Relaxed structures from a DFT study of an adlayer of tmeda on Ni/Si-terminated NiSi(010) (axes b < a < c)

They can include metastable forms and reference structures, such as a clean host or a free molecule. Learned potentials proposed many of the starting structures, and made any amorphous part.

A slab (C12H32N4Ni60Si60), relaxed in rev-vdW-DF2 with the first 48 atoms held:
168
Lattice="15.2252 0 0 -4.7476 11.3801 0 0 0 27.5" pbc="T T F"
Ni 6.304 1.151 6
Ni 13.917 1.151 6
Ni 0.941 2.584 6
Ni 8.554 2.584 6
Si 3.21 2.788 6
Si 10.822 2.788 6
Si -1.292 3.429 6
Si 6.32 3.429 6
Ni 2.184 4.944 6
Ni 9.797 4.944 6
Ni 4.434 6.378 6
Ni 12.046 6.378 6
Si -0.91 6.582 6
Si 6.702 6.582 6
Si 2.2 7.222 6
Si 9.813 7.222 6
Ni -1.936 8.738 6
Ni 5.677 8.738 6
Ni 0.314 10.171 6
Ni 7.926 10.171 6
Si 2.582 10.375 6
Si 10.195 10.375 6
Si -1.92 11.015 6
Si 5.693 11.015 6
Si 4.785 0.365 7.682
Si 12.397 0.365 7.682
Si 0.283 1.005 7.682
Si 7.895 1.005 7.682
Ni 2.552 1.209 7.682
Ni 10.164 1.209 7.682
Ni 4.801 2.643 7.682
Ni 12.414 2.643 7.682
Si 0.665 4.158 7.682
Si 8.277 4.158 7.682
Si 3.775 4.798 7.682
Si 11.388 4.798 7.682
Ni -1.569 5.003 7.682
Ni 6.044 5.003 7.682
Ni 0.681 6.436 7.682
Ni 8.294 6.436 7.682
Si 4.157 7.952 7.682
Si 11.77 7.952 7.682
Si -0.345 8.592 7.682
Si 7.268 8.592 7.682
Ni 1.924 8.796 7.682
Ni 9.537 8.796 7.682
Ni -3.439 10.229 7.682
Ni 4.174 10.229 7.682
Si 10.685 2.919 9.19
Si -1.155 3.301 9.195
Si -1.054 6.709 9.192
Si 2.343 7.089 9.188
Si 2.431 10.49 9.187
Si 5.822 10.873 9.19
Ni 13.991 1.045 9.404
Ni 6.206 1.208 9.397
Ni 1.018 2.504 9.382
Ni 8.441 2.649 9.399
Si 6.219 3.489 9.432
Ni 2.262 4.844 9.399
Ni 9.71 5.014 9.38
Ni 4.494 6.279 9.4
Ni 11.943 6.446 9.405
Si 6.763 6.485 9.425
Ni 5.729 8.61 9.394
Ni -2.042 8.789 9.396
Ni 7.995 10.081 9.393
Ni 0.184 10.214 9.387
Si 10.268 10.277 9.436
Si -2.022 11.066 9.427
Si 3.301 2.719 9.455
Si 9.736 7.306 9.457
Ni 10.181 1.195 10.591
Ni 12.397 2.67 10.619
Ni -1.55 4.982 10.627
Ni 0.655 6.452 10.598
Ni 1.904 8.759 10.592
Ni 4.142 10.201 10.593
Si 12.298 0.418 10.882
Si 7.959 0.896 10.877
Si 0.59 4.195 10.899
Si 11.431 4.723 10.903
Si 4.034 7.926 10.983
Si -0.369 8.495 10.984
Si 4.863 0.374 11.186
Si 0.251 1.076 11.226
Ni 2.562 1.146 11.243
Si 8.359 4.131 11.223
Ni 8.23 6.441 11.243
Si 7.272 8.679 11.188
Ni 4.736 2.679 11.331
Ni 6.078 4.916 11.279
Si 3.771 5.01 11.304
Si -3.247 7.962 11.306
Ni 9.577 8.731 11.335
Ni -3.525 10.251 11.286
Ni 13.537 1.423 12.508
Ni 8.87 2.22 12.5
Ni 1.797 5.238 12.531
Ni 12.357 6.021 12.533
Si 6.281 6.891 12.545
Ni 5.342 9.051 12.486
Ni 0.654 9.87 12.498
Si 10.189 0.011 12.602
Ni 6.567 0.826 12.589
Si 11.192 2.571 12.618
Ni 0.6 2.808 12.624
Si 2.814 3.068 12.617
Si -1.54 3.756 12.618
Ni 10.052 4.614 12.627
Si -0.526 6.279 12.571
Si 10.119 6.845 12.627
Si 1.872 7.604 12.567
Si 2.975 10.174 12.588
Ni 7.568 10.411 12.597
Si -1.576 10.638 12.571
Si 6.639 3.072 12.699
Si 9.81 10.652 12.704
Ni 4.012 6.725 12.913
Ni -1.56 8.354 12.915
H 4.65 4.39 14.007
H 11.292 8.771 14.009
H 1.282 0.656 14.637
H 7.859 5.158 14.61
N 6.454 3.556 14.741
N 10.293 10.489 14.747
H -0.363 1.181 15.034
H 8.536 3.572 15.014
C 5.171 4.318 14.976
C 11.166 9.279 14.98
H 5.485 1.7 15.081
H 6.173 6.247 15.106
N 4.12 6.538 15.145
H 8.531 9.351 15.063
H -2.236 10.456 15.127
C 0.386 0.398 15.218
H 7.267 1.655 15.212
C 7.688 4.247 15.198
H 2.668 4.983 15.24
H 12.083 6.835 15.239
N -1.748 8.442 15.152
H 8.321 11.121 15.207
H 5.198 8.353 15.28
H -0.055 9.703 15.294
C 6.369 2.245 15.442
H 0.286 7.963 15.396
H 3.433 8.517 15.398
C 8.989 10.279 15.435
C 5.298 5.731 15.531
H -1.451 6.381 15.482
H 2.046 6.618 15.479
C -2.667 9.532 15.543
H 4.545 3.705 15.639
H 10.609 8.595 15.636
C 2.888 5.952 15.707
C -2.201 7.151 15.709
C 4.288 7.897 15.697
C -0.415 8.748 15.704
H 0.621 0.348 16.295
H 7.624 4.484 16.274
H 6.291 2.416 16.53
H 9.157 10.209 16.524
H 5.405 5.729 16.637
H -2.684 9.629 16.65
H 2.977 5.836 16.808
H -2.331 7.226 16.809
H 4.355 7.862 16.804
H -0.454 8.801 16.812

A slab (C12H32N4Ni60Si60), relaxed in rev-vdW-DF2 with the first 48 atoms held:
168
Lattice="15.2252 0 0 -4.7476 11.3801 0 0 0 27.5" pbc="T T F"
Ni 6.304 1.151 6
Ni 13.917 1.151 6
Ni 0.941 2.584 6
Ni 8.554 2.584 6
Si 3.21 2.788 6
Si 10.822 2.788 6
Si -1.292 3.429 6
Si 6.32 3.429 6
Ni 2.184 4.944 6
Ni 9.797 4.944 6
Ni 4.434 6.378 6
Ni 12.046 6.378 6
Si -0.91 6.582 6
Si 6.702 6.582 6
Si 2.2 7.222 6
Si 9.813 7.222 6
Ni -1.936 8.738 6
Ni 5.677 8.738 6
Ni 0.314 10.171 6
Ni 7.926 10.171 6
Si 2.582 10.375 6
Si 10.195 10.375 6
Si -1.92 11.015 6
Si 5.693 11.015 6
Si 4.785 0.365 7.682
Si 12.397 0.365 7.682
Si 0.283 1.005 7.682
Si 7.895 1.005 7.682
Ni 2.552 1.209 7.682
Ni 10.164 1.209 7.682
Ni 4.801 2.643 7.682
Ni 12.414 2.643 7.682
Si 0.665 4.158 7.682
Si 8.277 4.158 7.682
Si 3.775 4.798 7.682
Si 11.388 4.798 7.682
Ni -1.569 5.003 7.682
Ni 6.044 5.003 7.682
Ni 0.681 6.436 7.682
Ni 8.294 6.436 7.682
Si 4.157 7.952 7.682
Si 11.77 7.952 7.682
Si -0.345 8.592 7.682
Si 7.268 8.592 7.682
Ni 1.924 8.796 7.682
Ni 9.537 8.796 7.682
Ni -3.439 10.229 7.682
Ni 4.174 10.229 7.682
Si 10.686 2.92 9.19
Si -1.155 3.302 9.195
Si -1.053 6.708 9.193
Si 2.343 7.089 9.188
Si 2.43 10.489 9.187
Si 5.822 10.873 9.19
Ni 13.992 1.046 9.403
Ni 6.206 1.209 9.396
Ni 1.018 2.504 9.382
Ni 8.441 2.649 9.399
Si 6.218 3.489 9.433
Ni 2.261 4.844 9.399
Ni 9.71 5.014 9.379
Ni 4.494 6.278 9.4
Ni 11.944 6.446 9.404
Si 6.763 6.484 9.425
Ni 5.729 8.61 9.394
Ni -2.042 8.788 9.396
Ni 7.996 10.082 9.392
Ni 0.183 10.214 9.388
Si 10.269 10.277 9.437
Si -2.023 11.066 9.427
Si 3.301 2.719 9.455
Si 9.737 7.306 9.456
Ni 10.181 1.196 10.591
Ni 12.397 2.671 10.62
Ni -1.55 4.982 10.629
Ni 0.656 6.451 10.6
Ni 1.903 8.759 10.593
Ni 4.141 10.201 10.593
Si 12.299 0.419 10.881
Si 7.959 0.897 10.876
Si 0.591 4.195 10.901
Si 11.431 4.724 10.904
Si 4.033 7.925 10.982
Si -0.37 8.493 10.985
Si 4.861 0.376 11.184
Si 0.25 1.076 11.226
Ni 2.561 1.148 11.243
Si 8.359 4.131 11.223
Ni 8.232 6.441 11.242
Si 7.275 8.679 11.184
Ni 4.735 2.68 11.332
Ni 6.076 4.916 11.281
Si 3.768 5.008 11.305
Si -3.249 7.96 11.306
Ni 9.579 8.73 11.336
Ni -3.525 10.25 11.288
Ni 13.538 1.421 12.508
Ni 8.868 2.221 12.499
Ni 1.797 5.239 12.536
Ni 12.358 6.02 12.535
Si 6.285 6.89 12.538
Ni 5.345 9.05 12.481
Ni 0.652 9.872 12.496
Si 10.19 0.01 12.601
Ni 6.566 0.828 12.585
Si 11.191 2.571 12.618
Ni 0.6 2.807 12.626
Si 2.814 3.069 12.623
Si -1.54 3.755 12.618
Ni 10.051 4.614 12.628
Si -0.526 6.281 12.573
Si 10.119 6.845 12.631
Si 1.877 7.603 12.568
Si 2.973 10.175 12.586
Ni 7.57 10.411 12.595
Si -1.578 10.639 12.569
Si 6.637 3.074 12.7
Si 9.812 10.651 12.705
Ni 4.017 6.722 12.911
Ni -1.565 8.356 12.914
H 4.632 4.366 14.038
H 11.264 8.752 14.036
H 7.881 5.12 14.643
H 1.254 0.664 14.658
N 6.448 3.54 14.749
N 10.279 10.484 14.754
H 8.529 3.52 15.038
C 5.175 4.315 14.996
C 11.156 9.278 14.998
H -0.397 1.173 15.051
H 5.447 1.696 15.065
H 6.198 6.236 15.072
N 4.149 6.55 15.14
N -1.753 8.451 15.148
H 8.525 9.328 15.059
H -2.247 10.463 15.107
C 0.359 0.396 15.234
H 7.23 1.619 15.188
C 7.691 4.206 15.222
H 12.079 6.844 15.247
H 8.295 11.098 15.184
H 2.681 5.011 15.258
H 5.246 8.355 15.252
H -0.061 9.713 15.277
C 6.342 2.22 15.431
H 0.283 7.974 15.384
H 3.484 8.538 15.383
C 8.969 10.264 15.428
C 5.325 5.738 15.52
H -1.454 6.392 15.484
H 2.08 6.655 15.497
C -2.67 9.543 15.538
H 4.561 3.721 15.688
C 2.916 5.98 15.718
C -2.203 7.162 15.712
C 4.335 7.911 15.68
H 10.609 8.608 15.677
C -0.418 8.76 15.693
H 0.588 0.342 16.311
H 7.622 4.434 16.299
H 6.272 2.376 16.521
H 9.125 10.205 16.519
H 5.45 5.754 16.624
H -2.673 9.652 16.644
H 3.016 5.867 16.818
H -2.327 7.24 16.812
H 4.412 7.883 16.787
H -0.451 8.817 16.801

A slab (C18H48N6Ni60Si60), relaxed in rev-vdW-DF2 with the first 48 atoms held:
192
Lattice="15.2252 0 0 -4.7476 11.3801 0 0 0 27.5" pbc="T T F"
Ni 6.304 1.151 6
Ni 13.917 1.151 6
Ni 0.941 2.584 6
Ni 8.554 2.584 6
Si 3.21 2.788 6
Si 10.822 2.788 6
Si -1.292 3.429 6
Si 6.32 3.429 6
Ni 2.184 4.944 6
Ni 9.797 4.944 6
Ni 4.434 6.378 6
Ni 12.046 6.378 6
Si -0.91 6.582 6
Si 6.702 6.582 6
Si 2.2 7.222 6
Si 9.813 7.222 6
Ni -1.936 8.738 6
Ni 5.677 8.738 6
Ni 0.314 10.171 6
Ni 7.926 10.171 6
Si 2.582 10.375 6
Si 10.195 10.375 6
Si -1.92 11.015 6
Si 5.693 11.015 6
Si 4.785 0.365 7.682
Si 12.397 0.365 7.682
Si 0.283 1.005 7.682
Si 7.895 1.005 7.682
Ni 2.552 1.209 7.682
Ni 10.164 1.209 7.682
Ni 4.801 2.643 7.682
Ni 12.414 2.643 7.682
Si 0.665 4.158 7.682
Si 8.277 4.158 7.682
Si 3.775 4.798 7.682
Si 11.388 4.798 7.682
Ni -1.569 5.003 7.682
Ni 6.044 5.003 7.682
Ni 0.681 6.436 7.682
Ni 8.294 6.436 7.682
Si 4.157 7.952 7.682
Si 11.77 7.952 7.682
Si -0.345 8.592 7.682
Si 7.268 8.592 7.682
Ni 1.924 8.796 7.682
Ni 9.537 8.796 7.682
Ni -3.439 10.229 7.682
Ni 4.174 10.229 7.682
Si 10.668 2.929 9.163
Si -1.144 3.263 9.174
Si -1.065 6.722 9.163
Si 2.349 7.057 9.174
Si 2.428 10.516 9.163
Si 5.841 10.85 9.174
Ni 6.189 1.221 9.407
Ni 1.02 2.484 9.393
Si 3.301 2.696 9.441
Ni 8.428 2.653 9.392
Si 6.214 3.501 9.436
Ni 9.681 5.014 9.407
Ni 4.513 6.278 9.393
Ni 11.92 6.446 9.392
Si 6.794 6.49 9.441
Si 9.706 7.295 9.436
Ni -2.052 8.808 9.407
Ni 8.006 10.071 9.393
Ni 0.188 10.239 9.392
Si 10.286 10.283 9.441
Si -2.027 11.088 9.436
Ni 14 1.017 9.454
Ni 2.267 4.81 9.454
Ni 5.759 8.604 9.454
Ni 10.176 1.186 10.534
Ni -1.557 4.979 10.534
Ni 1.936 8.773 10.534
Ni 12.377 2.635 10.575
Ni 0.644 6.429 10.575
Ni 4.137 10.222 10.575
Si 7.943 0.905 10.862
Si 11.436 4.699 10.862
Si -0.297 8.492 10.862
Si 12.269 0.354 10.957
Si 0.536 4.148 10.957
Si 4.029 7.941 10.957
Si 4.851 0.35 11.232
Si 8.344 4.144 11.232
Si 11.836 7.937 11.232
Ni 2.596 1.122 11.295
Si 0.321 1.297 11.322
Ni 4.726 2.673 11.316
Ni 6.089 4.915 11.296
Si 3.813 5.091 11.322
Ni 8.218 6.466 11.316
Ni 9.582 8.708 11.295
Si 7.306 8.884 11.322
Ni -3.515 10.259 11.316
Si 2.74 3.164 12.436
Si 6.232 6.957 12.436
Si 9.724 10.751 12.435
Si 10.102 0.053 12.518
Ni 13.534 1.503 12.478
Ni 8.876 2.219 12.466
Si 13.595 3.846 12.518
Ni 1.802 5.297 12.478
Ni 12.369 6.013 12.466
Si 1.862 7.64 12.518
Ni 5.294 9.09 12.478
Ni 0.636 9.806 12.466
Ni 6.577 0.813 12.605
Si 11.199 2.558 12.589
Ni 10.069 4.606 12.605
Si -0.534 6.352 12.589
Ni -1.663 8.4 12.605
Si 2.959 10.145 12.589
Si 6.617 3.048 12.699
Si 10.109 6.841 12.699
Si -1.623 10.634 12.699
Ni 0.519 2.993 12.934
Ni 4.011 6.786 12.934
Ni 7.504 10.579 12.934
H 0.699 0.54 14.462
H 3.005 1.84 14.494
H 4.191 4.333 14.462
H 6.498 5.633 14.495
H 7.683 8.127 14.462
H 9.99 9.426 14.494
H 5.15 0.476 14.6
H 8.643 4.268 14.6
H -3.09 8.061 14.601
H 13.765 1.889 14.877
H 2.032 5.682 14.876
H 5.525 9.475 14.877
N 6.678 3.607 14.966
N 10.17 7.4 14.965
N -1.563 11.194 14.965
N 0.538 2.528 15.109
H 8.502 2.567 15.055
N 4.03 6.321 15.11
H 11.994 6.36 15.055
N 7.522 10.114 15.109
H 0.262 10.154 15.053
C 2.626 1.146 15.266
C 1.099 1.168 15.28
C 8.115 3.575 15.267
C 6.118 4.94 15.267
C 4.591 4.962 15.28
C 11.607 7.368 15.267
C 9.611 8.733 15.266
C 8.084 8.755 15.279
C -0.125 11.162 15.266
H -1.266 3.558 15.436
H 2.225 7.35 15.436
H 5.717 11.143 15.435
C -0.871 2.538 15.537
H 4.983 2.471 15.514
C 2.621 6.33 15.537
H 8.475 6.264 15.512
H -3.257 10.057 15.512
C 6.114 10.124 15.536
H 6.548 1.616 15.562
H 2.271 3.618 15.64
H 10.04 5.41 15.563
H 5.763 7.411 15.643
H -1.692 9.203 15.562
H 9.255 11.205 15.64
C 6.04 2.564 15.774
C 9.532 6.358 15.774
C -2.2 10.151 15.773
H 12.455 0.658 15.893
H 0.724 4.45 15.895
H 4.215 8.243 15.897
C 1.238 3.486 15.97
C 4.729 7.279 15.972
C 8.222 11.074 15.969
H 0.741 0.755 16.249
H 4.233 4.548 16.249
H 7.726 8.342 16.248
H 4.797 0.042 16.33
H 3.013 1.471 16.254
H 8.29 3.835 16.331
H 6.505 5.264 16.255
H 11.781 7.629 16.331
H 9.998 9.058 16.254
H 14.269 2.207 16.595
H 2.535 6 16.595
H 6.029 9.794 16.595
H 6.14 2.798 16.854
H 9.629 6.592 16.853
H -2.101 10.385 16.852
H 1.223 3.153 17.03
H 4.713 6.945 17.032
H 8.207 10.741 17.03

A slab (C18H48N6Ni60Si60), relaxed in rev-vdW-DF2 with the first 48 atoms held:
192
Lattice="15.2252 0 0 -4.7476 11.3801 0 0 0 27.5" pbc="T T F"
Ni 6.304 1.151 6
Ni 13.917 1.151 6
Ni 0.941 2.584 6
Ni 8.554 2.584 6
Si 3.21 2.788 6
Si 10.822 2.788 6
Si -1.292 3.429 6
Si 6.32 3.429 6
Ni 2.184 4.944 6
Ni 9.797 4.944 6
Ni 4.434 6.378 6
Ni 12.046 6.378 6
Si -0.91 6.582 6
Si 6.702 6.582 6
Si 2.2 7.222 6
Si 9.813 7.222 6
Ni -1.936 8.738 6
Ni 5.677 8.738 6
Ni 0.314 10.171 6
Ni 7.926 10.171 6
Si 2.582 10.375 6
Si 10.195 10.375 6
Si -1.92 11.015 6
Si 5.693 11.015 6
Si 4.785 0.365 7.682
Si 12.397 0.365 7.682
Si 0.283 1.005 7.682
Si 7.895 1.005 7.682
Ni 2.552 1.209 7.682
Ni 10.164 1.209 7.682
Ni 4.801 2.643 7.682
Ni 12.414 2.643 7.682
Si 0.665 4.158 7.682
Si 8.277 4.158 7.682
Si 3.775 4.798 7.682
Si 11.388 4.798 7.682
Ni -1.569 5.003 7.682
Ni 6.044 5.003 7.682
Ni 0.681 6.436 7.682
Ni 8.294 6.436 7.682
Si 4.157 7.952 7.682
Si 11.77 7.952 7.682
Si -0.345 8.592 7.682
Si 7.268 8.592 7.682
Ni 1.924 8.796 7.682
Ni 9.537 8.796 7.682
Ni -3.439 10.229 7.682
Ni 4.174 10.229 7.682
Si 10.67 2.931 9.177
Si -1.148 3.292 9.181
Si -1.074 6.705 9.182
Si 2.35 7.082 9.18
Si 2.443 10.502 9.182
Si 5.824 10.862 9.179
Ni 14.005 1.032 9.402
Ni 6.216 1.216 9.387
Ni 1.016 2.491 9.416
Si 3.285 2.712 9.418
Ni 8.443 2.658 9.415
Si 6.243 3.498 9.421
Ni 2.271 4.836 9.43
Ni 9.691 5.003 9.41
Ni 4.497 6.282 9.385
Ni 11.906 6.421 9.398
Si 6.764 6.489 9.419
Si 9.704 7.292 9.444
Ni 5.718 8.61 9.379
Ni -2.055 8.8 9.416
Ni 8.004 10.07 9.395
Ni 0.2 10.241 9.399
Si -2.02 11.08 9.438
Si 10.292 10.263 9.471
Ni 10.183 1.187 10.567
Ni 12.391 2.658 10.569
Ni -1.601 4.973 10.591
Ni 0.656 6.455 10.577
Ni 1.952 8.769 10.576
Ni 4.144 10.204 10.607
Si 12.306 0.409 10.856
Si 7.955 0.899 10.884
Si 0.543 4.22 10.887
Si -0.287 8.509 10.874
Si 11.362 4.67 11.009
Si 4.055 7.914 10.995
Si 4.853 0.366 11.22
Si 0.26 1.031 11.232
Ni 4.748 2.679 11.229
Si 11.836 7.932 11.211
Si 7.223 8.668 11.186
Ni 2.571 1.129 11.288
Ni 6.131 4.924 11.254
Si 3.841 5.102 11.336
Ni 8.189 6.476 11.256
Ni 9.546 8.711 11.324
Si 8.577 4.201 11.359
Ni -3.518 10.23 11.395
Si 2.79 3.156 12.435
Ni 13.539 1.425 12.483
Ni 8.913 2.193 12.503
Si 6.688 3.045 12.52
Ni 1.789 5.276 12.489
Ni 12.387 6.054 12.512
Ni 5.325 9.039 12.512
Ni 0.649 9.823 12.483
Ni 6.569 0.826 12.615
Si 11.261 2.43 12.572
Ni 0.605 2.795 12.585
Si -1.524 3.762 12.552
Si -0.531 6.368 12.582
Si 10.131 6.738 12.553
Si 6.299 6.877 12.639
Si 1.874 7.629 12.575
Ni -1.676 8.408 12.595
Si 2.959 10.167 12.601
Ni 7.523 10.412 12.577
Si 5.395 11.366 12.565
Si 9.752 10.636 12.714
Si -1.563 10.652 12.699
Ni 10.249 4.482 13.016
Ni 4.012 6.76 12.974
H 1.346 0.764 14.36
H 3.5 1.879 14.514
H -3.462 9.416 14.532
H 4.98 0.878 14.615
H 9.565 8.361 14.65
H 3.952 4.235 14.654
N -1.588 11.184 14.745
H 5.624 4.838 14.799
N 9.969 10.427 14.838
H 7.844 4.191 14.928
H 8.116 9.382 14.904
C 3.964 1.019 15.016
H 12.56 4.806 15.029
H 4.305 8.935 15.025
C 1.746 0.077 15.129
H 8.741 2.664 15.094
N 4.116 6.279 15.143
H 14.618 1.155 15.224
N 9.918 4.42 15.245
C 4.616 4.895 15.232
H 2.123 5.6 15.208
C 9.169 9.229 15.194
H 0.065 9.981 15.246
C -3.845 10.188 15.222
H 13.074 0.301 15.255
H -0.392 4.542 15.264
H 8.883 6.243 15.337
H -1.478 9.112 15.268
H 6.033 7.081 15.42
H 4.981 11.11 15.392
C 14.133 0.222 15.536
H 11.126 2.714 15.454
C 8.656 3.693 15.475
C -0.995 10.065 15.525
H 10.645 6.383 15.58
H 2.322 7.316 15.618
C 2.764 6.319 15.738
C 9.761 5.773 15.804
C 5.051 7.132 15.923
C 10.987 3.679 15.969
C 12.327 4.404 16.032
C 4.637 8.595 16.023
H 1.745 0.615 16.095
H 4.005 1.2 16.105
C -0.529 4.191 16.297
H 4.646 4.554 16.289
H 9.226 9.059 16.285
H -3.823 9.778 16.25
N 13.415 3.51 16.425
N 5.748 9.454 16.438
C 5.338 10.851 16.4
H 0.29 3.492 16.533
H 10.945 0.118 16.64
H 14.225 0.082 16.629
H 8.413 3.669 16.559
H -1.095 10.276 16.605
H 12.27 5.271 16.735
H 3.776 8.711 16.725
H 2.806 6.057 16.817
H 9.606 5.731 16.904
H 5.156 6.685 16.933
H 10.614 3.471 16.995
H -0.443 5.067 16.984
H 4.523 11.074 17.13
H 12.342 2.362 17.841
C 13.244 2.987 17.772
H 6.694 8.095 17.752
C 6.268 9.108 17.752
H 14.111 2.361 18.033
H 7.069 9.813 18.023
H 13.166 3.796 18.537
H 5.487 9.156 18.548

A slab (C18H48N6Ni60Si60), relaxed in rev-vdW-DF2 with the first 48 atoms held:
192
Lattice="15.2252 0 0 -4.7476 11.3801 0 0 0 27.5" pbc="T T F"
Ni 6.304 1.151 6
Ni 13.917 1.151 6
Ni 0.941 2.584 6
Ni 8.554 2.584 6
Si 3.21 2.788 6
Si 10.822 2.788 6
Si -1.292 3.429 6
Si 6.32 3.429 6
Ni 2.184 4.944 6
Ni 9.797 4.944 6
Ni 4.434 6.378 6
Ni 12.046 6.378 6
Si -0.91 6.582 6
Si 6.702 6.582 6
Si 2.2 7.222 6
Si 9.813 7.222 6
Ni -1.936 8.738 6
Ni 5.677 8.738 6
Ni 0.314 10.171 6
Ni 7.926 10.171 6
Si 2.582 10.375 6
Si 10.195 10.375 6
Si -1.92 11.015 6
Si 5.693 11.015 6
Si 4.785 0.365 7.682
Si 12.397 0.365 7.682
Si 0.283 1.005 7.682
Si 7.895 1.005 7.682
Ni 2.552 1.209 7.682
Ni 10.164 1.209 7.682
Ni 4.801 2.643 7.682
Ni 12.414 2.643 7.682
Si 0.665 4.158 7.682
Si 8.277 4.158 7.682
Si 3.775 4.798 7.682
Si 11.388 4.798 7.682
Ni -1.569 5.003 7.682
Ni 6.044 5.003 7.682
Ni 0.681 6.436 7.682
Ni 8.294 6.436 7.682
Si 4.157 7.952 7.682
Si 11.77 7.952 7.682
Si -0.345 8.592 7.682
Si 7.268 8.592 7.682
Ni 1.924 8.796 7.682
Ni 9.537 8.796 7.682
Ni -3.439 10.229 7.682
Ni 4.174 10.229 7.682
Si 10.679 2.919 9.167
Si -1.15 3.263 9.175
Si -1.07 6.727 9.163
Si 2.349 7.06 9.178
Si 2.442 10.514 9.175
Si 5.836 10.856 9.185
Ni 13.996 1.016 9.449
Ni 6.206 1.213 9.382
Ni 1.013 2.485 9.393
Ni 8.447 2.632 9.353
Si 3.284 2.703 9.413
Si 6.232 3.488 9.417
Ni 9.688 5.009 9.399
Ni 4.508 6.284 9.397
Si 6.791 6.498 9.446
Ni 11.913 6.455 9.405
Si 9.696 7.294 9.441
Ni 5.749 8.611 9.444
Ni -2.052 8.812 9.411
Ni 8.002 10.068 9.4
Ni 0.198 10.241 9.394
Si -2.019 11.088 9.434
Ni 2.264 4.812 9.465
Si 10.287 10.283 9.455
Ni -1.562 4.983 10.531
Ni 1.94 8.774 10.54
Ni 10.178 1.185 10.561
Ni 12.378 2.629 10.588
Ni 0.639 6.434 10.572
Ni 4.137 10.223 10.602
Si 7.945 0.926 10.884
Si 11.434 4.694 10.863
Si -0.297 8.503 10.869
Si 12.277 0.341 10.967
Si 0.525 4.151 10.958
Si 4.034 7.929 10.985
Si 4.87 0.36 11.225
Ni 4.726 2.675 11.245
Si 8.361 4.127 11.198
Ni 6.1 4.911 11.244
Si 11.83 7.957 11.243
Ni 2.605 1.135 11.279
Si 0.32 1.28 11.317
Si 3.83 5.117 11.343
Ni 8.205 6.458 11.331
Ni 9.563 8.716 11.302
Si 7.277 8.813 11.314
Ni -3.5 10.277 11.337
Si 2.725 3.179 12.389
Si 10.124 0.03 12.533
Ni 13.538 1.489 12.478
Ni 8.887 2.237 12.511
Si 13.585 3.848 12.516
Ni 1.792 5.297 12.472
Ni 12.364 6.027 12.452
Si 6.219 6.885 12.531
Si 1.85 7.641 12.513
Ni 5.298 9.056 12.497
Ni 0.642 9.813 12.478
Si 9.746 10.739 12.476
Ni 6.583 0.825 12.616
Si 11.202 2.546 12.607
Si 6.629 3.058 12.624
Ni 10.066 4.586 12.595
Si -0.551 6.385 12.576
Ni -1.672 8.447 12.608
Si 2.964 10.154 12.611
Si 10.106 6.833 12.683
Si -1.581 10.694 12.725
Ni 0.501 2.99 12.931
Ni 7.527 10.524 12.92
Ni 3.974 6.771 12.995
H 0.714 0.511 14.441
H 7.561 8.048 14.416
H 2.947 1.973 14.509
H 9.947 9.234 14.518
H 5.124 0.991 14.76
H 13.727 1.713 14.827
H 3.859 4.294 14.848
H 6.24 4.891 14.815
N 10.037 7.171 14.842
H 1.793 5.828 14.941
H -3.178 7.829 14.878
H 5.508 9.477 14.877
H 0.508 10.588 14.906
N -1.472 11.333 14.9
H 8.224 6.072 15.014
H 11.837 6.075 15.01
N 0.451 2.49 15.081
H 9.714 5.109 15.094
N 7.531 10.013 15.132
C 2.604 1.229 15.248
H 7.835 3.282 15.2
N 3.822 6.361 15.223
C 9.524 8.511 15.238
C 4.707 0.097 15.25
C 1.082 1.16 15.258
C 11.429 7.044 15.331
H 2.07 7.533 15.331
C 8.004 8.617 15.254
H 13.8 3.401 15.367
C 9.246 6.056 15.41
H -1.452 9.294 15.388
H -3.074 10.036 15.388
C -0.963 2.411 15.485
C 6.121 10.09 15.549
H 5.776 11.13 15.459
C 4.24 4.989 15.616
C 2.392 6.508 15.558
H 2.106 3.668 15.668
H 5.591 7.397 15.725
C -2.023 10.195 15.659
H 9.316 11 15.713
C 5.736 4.745 15.787
H 4.087 8.344 15.805
H 0.513 4.427 15.86
H 12.549 0.494 16.035
C 1.072 3.488 15.96
C 4.537 7.367 16.012
C 8.278 10.889 16.041
H 0.743 0.729 16.225
H 2.975 1.546 16.242
C 7.428 3.095 16.205
N 5.997 3.372 16.23
H 7.621 8.185 16.204
H 9.925 8.745 16.243
H 4.807 0.209 16.347
H 7.606 2.035 16.44
H 11.443 7.125 16.434
H 14.187 2.09 16.546
H 6.176 5.466 16.518
H 9.235 6.115 16.513
H 3.739 4.762 16.578
H 2.227 6.298 16.637
H 6.009 9.749 16.6
H -1.937 10.379 16.746
H 7.987 3.716 16.947
H 1.034 3.159 17.021
H 4.455 7.157 17.101
H 8.255 10.492 17.079
H 4.378 3.143 17.586
C 5.475 3.096 17.561
H 5.775 2.081 17.859
H 5.87 3.807 18.327
